Relaxed structures: Fm-3m Ag(111) on R-3c NdAlO3(0001)

13 cells of Ag(111) on 4 of NdAlO3(0001), with [13-4] along [11-20]; the film is strained by +2.1% and +2.1% in the plane and −1.5% along its normal. The learned potential PET-MAD placed the film on the substrate, for up to three pairs of terminations. DFT then relaxed up to 6 Å on each side of the interface, with the rest of the substrate held and the rest of the film rigid, and the same atoms of each slab alone.

The interface (Ag65Al36Nd36O108), relaxed in r2SCAN+rVV10:
245
Lattice="-10.6328 0 0 5.3164 -9.2083 0 0 0 44.8" pbc="T T F"
O -0.578 -6.636 6.649
O -3.236 -2.032 6.649
Nd -2.63 -7.528 6.9
Nd -5.288 -2.924 6.9
O -3.889 -5.535 7.069
O -6.547 -0.93 7.069
O -6.591 -4.88 7.206
O -9.249 -0.276 7.206
Al -5.344 -5.898 8.092
Al -8.003 -1.294 8.092
Al -0.027 -6.186 8.188
Al -2.685 -1.582 8.188
O 0.156 -4.633 8.988
O -2.502 -0.029 8.988
O -4.082 -7.122 9.051
O 1.231 -7.053 9.054
O -6.621 -6.798 9.086
O -1.461 -6.771 9.113
Nd -7.934 -4.611 9.07
O -6.74 -2.518 9.051
O -1.427 -2.449 9.054
O -9.28 -2.194 9.086
O -4.119 -2.167 9.113
Nd -10.592 -0.007 9.07
Nd -2.688 -4.611 9.152
Nd -5.346 -0.006 9.152
O -5.063 -4.614 9.322
O -7.721 -0.009 9.322
Al 2.683 -7.685 10.057
Al 0.025 -3.081 10.057
Al -2.684 -7.655 10.242
Al -5.342 -3.051 10.242
O 1.411 -8.595 11.237
O -2.884 -6.082 11.249
O 2.513 -6.14 11.241
O -1.248 -3.991 11.237
O -5.542 -1.478 11.249
O -0.145 -1.536 11.241
O -3.92 -8.562 11.317
O 4.041 -8.329 11.273
O -1.228 -8.191 11.345
Nd -5.362 -6.174 11.284
Nd 0.043 -6.109 11.325
O -6.578 -3.958 11.317
O 1.383 -3.725 11.273
O -3.887 -3.587 11.345
Nd -8.02 -1.57 11.284
Nd -2.615 -1.505 11.325
Al -0.011 -9.191 12.366
Al 5.317 -9.207 12.358
Al -2.669 -4.587 12.366
Al 2.658 -4.603 12.358
O -5.066 -7.674 13.468
Nd -2.658 -7.674 13.468
O 0.251 -7.674 13.468
Nd 2.658 -7.674 13.468
O -6.771 -5.589 13.468
O -1.454 -5.589 13.468
O -4.113 -5.154 13.468
O 1.204 -5.154 13.468
O -7.724 -3.069 13.468
Nd -5.316 -3.069 13.468
O -2.407 -3.069 13.468
Nd 0 -3.069 13.468
O -9.429 -0.984 13.468
O -4.113 -0.984 13.468
O -6.771 -0.55 13.468
O -1.454 -0.55 13.468
Al -5.316 -6.139 14.541
Al 0 -6.139 14.541
Al -7.975 -1.535 14.541
Al -2.658 -1.535 14.541
O -1.204 -7.123 15.614
O 4.113 -7.123 15.614
O -3.862 -6.689 15.614
O 1.454 -6.689 15.614
O -5.567 -4.604 15.614
Nd -2.658 -4.604 15.614
O -0.251 -4.604 15.614
Nd 2.658 -4.604 15.614
O -3.862 -2.519 15.614
O 1.454 -2.519 15.614
O -6.52 -2.085 15.614
O -1.204 -2.085 15.614
O -8.225 0 15.614
Nd -5.316 0 15.614
O -2.909 0 15.614
Nd 0 0 15.614
Al -2.658 -7.674 16.687
Al 2.658 -7.674 16.687
Al -5.316 -3.069 16.687
Al 0 -3.069 16.687
O -1.454 -8.658 17.76
O 3.862 -8.658 17.76
O -4.113 -8.224 17.76
O 1.204 -8.224 17.76
Nd -5.316 -6.139 17.76
O -2.408 -6.139 17.76
Nd 0 -6.139 17.76
O 2.909 -6.139 17.76
O -4.113 -4.054 17.76
O 1.204 -4.054 17.76
O -6.771 -3.62 17.76
O -1.454 -3.62 17.76
Nd -7.975 -1.535 17.76
O -5.066 -1.535 17.76
Nd -2.658 -1.535 17.76
O 0.251 -1.535 17.76
Al -2.658 -4.604 18.833
Al 2.658 -4.604 18.833
Al -5.316 0 18.833
Al 0 0 18.833
O -5.567 -7.674 19.905
Nd -2.658 -7.674 19.905
O -0.251 -7.674 19.905
Nd 2.658 -7.674 19.905
O -3.862 -5.589 19.905
O 1.454 -5.589 19.905
O -6.52 -5.154 19.905
O -1.204 -5.154 19.905
O -8.225 -3.069 19.905
Nd -5.316 -3.069 19.905
O -2.909 -3.069 19.905
Nd 0 -3.069 19.905
O -6.52 -0.984 19.905
O -1.204 -0.984 19.905
O -9.178 -0.55 19.905
O -3.862 -0.55 19.905
Al 0.013 -6.155 20.983
Al -5.314 -6.144 20.986
Al -2.646 -1.553 20.984
Al -7.973 -1.539 20.985
O 1.204 -7.222 22.001
O 3.892 -6.74 22.024
Nd -2.708 -4.642 22.013
O -1.457 -2.622 21.997
O 1.227 -2.129 22.017
Nd -5.365 -0.036 22.01
Nd -5.252 -9.171 22.051
O -2.448 -9.204 22.091
O -4.061 -7.068 22.055
O -1.452 -6.686 22.099
O 0.307 -4.661 22.093
Nd -7.909 -4.569 22.053
O -5.108 -4.602 22.093
O -6.723 -2.466 22.056
O -4.115 -2.084 22.097
O -2.352 -0.058 22.098
Al 2.69 -7.702 23.089
Al 0.029 -3.096 23.08
Al -2.685 -7.651 23.263
Al -5.344 -3.049 23.264
O 2.375 -6.137 23.984
O -0.295 -1.534 23.978
Nd 0.052 -6.141 24.13
Nd -2.617 -1.539 24.135
O 1.489 -8.666 24.205
O -3.983 -8.624 24.174
O -1.186 -8.22 24.229
Nd -5.359 -6.113 24.221
O -1.168 -4.069 24.203
O -6.635 -4.021 24.179
O -3.842 -3.621 24.232
O 1.485 -3.573 24.249
Nd -8.025 -1.503 24.215
O 4.138 -8.179 24.273
O -2.923 -6.094 24.333
O -5.582 -1.489 24.329
Al 0.009 -9.151 25.125
Al -2.646 -4.549 25.137
Al 2.683 -4.842 25.209
Al 0.01 -0.24 25.21
O -6.712 -5.829 26.099
O 1.168 -5.265 26.143
O -9.385 -1.233 26.085
O -1.52 -0.689 26.139
Nd 2.683 -7.814 26.341
Nd 0.026 -3.201 26.301
O 0.495 -8.6 26.657
O -2.158 -3.982 26.665
Ag -6.069 -5.524 28.639
Ag -4.022 -3.401 28.725
Ag -2.375 -9.04 28.797
Ag -5.22 -8.32 28.8
Ag -0.308 -6.958 28.806
Ag -3.219 -6.266 28.794
Ag 1.709 -4.799 28.793
Ag -6.862 -2.688 28.759
Ag -1.893 -1.216 28.776
Ag -4.8 -0.57 28.75
Ag -1.21 -4.159 28.937
Ag 0.977 -1.932 28.925
Ag 2.592 -7.61 29.193
Ag -5.622 -3.861 31.041
Ag -3.593 -1.743 31.039
Ag -1.972 -7.386 31.091
Ag -4.866 -6.671 31.085
Ag 0.101 -5.315 31.108
Ag -2.829 -4.583 31.128
Ag -8.481 -3.147 31.122
Ag -0.742 -2.472 31.107
Ag -6.452 -1.039 31.072
Ag -9.294 -0.283 31.138
Ag 3.83 -8.905 31.181
Ag 0.833 -8.156 31.163
Ag 2.976 -5.877 31.172
Ag -0.73 -8.567 33.41
Ag -3.592 -7.858 33.41
Ag -6.455 -7.15 33.41
Ag 1.315 -6.442 33.41
Ag -1.548 -5.733 33.41
Ag -4.41 -5.025 33.41
Ag -7.273 -4.317 33.41
Ag 0.497 -3.608 33.41
Ag -2.366 -2.9 33.41
Ag -5.228 -2.192 33.41
Ag -8.091 -1.483 33.41
Ag -0.321 -0.775 33.41
Ag -3.183 -0.067 33.41
Ag -2.364 -9.034 35.729
Ag -5.227 -8.325 35.729
Ag 2.543 -7.617 35.729
Ag -0.32 -6.908 35.729
Ag -3.182 -6.2 35.729
Ag -6.045 -5.492 35.729
Ag 1.725 -4.784 35.729
Ag -1.138 -4.075 35.729
Ag -4 -3.367 35.729
Ag -6.863 -2.659 35.729
Ag 0.907 -1.95 35.729
Ag -1.956 -1.242 35.729
Ag -4.818 -0.533 35.729
Ag 3.77 -8.801 38.048
Ag 0.907 -8.093 38.048
Ag -1.955 -7.385 38.048
Ag -4.818 -6.676 38.048
Ag 2.952 -5.968 38.048
Ag 0.089 -5.26 38.048
Ag -2.773 -4.551 38.048
Ag -5.636 -3.843 38.048
Ag -8.499 -3.135 38.048
Ag -0.728 -2.426 38.048
Ag -3.591 -1.718 38.048
Ag -6.454 -1.01 38.048
Ag -9.316 -0.301 38.048

The strained slab of Fm-3m Ag(111) alone (Ag65), relaxed in r2SCAN+rVV10:
65
Lattice="-10.6328 0 0 5.3164 -9.2083 0 0 0 22.4" pbc="T T F"
Ag -2.328 -9.052 6.607
Ag -5.192 -8.344 6.607
Ag 2.579 -7.635 6.607
Ag -0.284 -6.928 6.607
Ag -3.147 -6.22 6.607
Ag -6.009 -5.509 6.607
Ag 1.76 -4.802 6.607
Ag -1.102 -4.095 6.606
Ag -3.964 -3.385 6.607
Ag -6.828 -2.678 6.607
Ag 0.942 -1.969 6.607
Ag -1.92 -1.261 6.607
Ag -4.782 -0.553 6.607
Ag 3.801 -8.824 8.894
Ag 0.938 -8.115 8.894
Ag -1.925 -7.406 8.894
Ag -4.788 -6.698 8.894
Ag 2.983 -5.99 8.894
Ag 0.121 -5.282 8.894
Ag -2.742 -4.573 8.894
Ag -5.604 -3.864 8.894
Ag -8.468 -3.156 8.894
Ag -0.697 -2.449 8.894
Ag -3.559 -1.74 8.894
Ag -6.423 -1.031 8.894
Ag -9.285 -0.323 8.894
Ag -0.698 -8.583 11.191
Ag -3.561 -7.875 11.191
Ag -6.424 -7.167 11.191
Ag 1.347 -6.458 11.191
Ag -1.516 -5.75 11.191
Ag -4.379 -5.042 11.191
Ag -7.242 -4.333 11.191
Ag 0.529 -3.625 11.191
Ag -2.334 -2.917 11.191
Ag -5.197 -2.208 11.191
Ag -8.059 -1.5 11.191
Ag -0.289 -0.791 11.191
Ag -3.152 -0.083 11.191
Ag -2.333 -9.05 13.509
Ag -5.196 -8.342 13.509
Ag 2.574 -7.633 13.509
Ag -0.288 -6.925 13.509
Ag -3.151 -6.217 13.509
Ag -6.014 -5.508 13.509
Ag 1.757 -4.8 13.509
Ag -1.106 -4.092 13.509
Ag -3.969 -3.383 13.509
Ag -6.832 -2.675 13.509
Ag 0.939 -1.967 13.509
Ag -1.924 -1.258 13.509
Ag -4.787 -0.55 13.509
Ag 3.801 -8.818 15.829
Ag 0.939 -8.11 15.829
Ag -1.924 -7.401 15.829
Ag -4.787 -6.693 15.829
Ag 2.984 -5.985 15.829
Ag 0.121 -5.276 15.829
Ag -2.742 -4.568 15.829
Ag -5.604 -3.86 15.829
Ag -8.467 -3.151 15.829
Ag -0.697 -2.443 15.829
Ag -3.56 -1.735 15.829
Ag -6.422 -1.026 15.829
Ag -9.285 -0.318 15.829
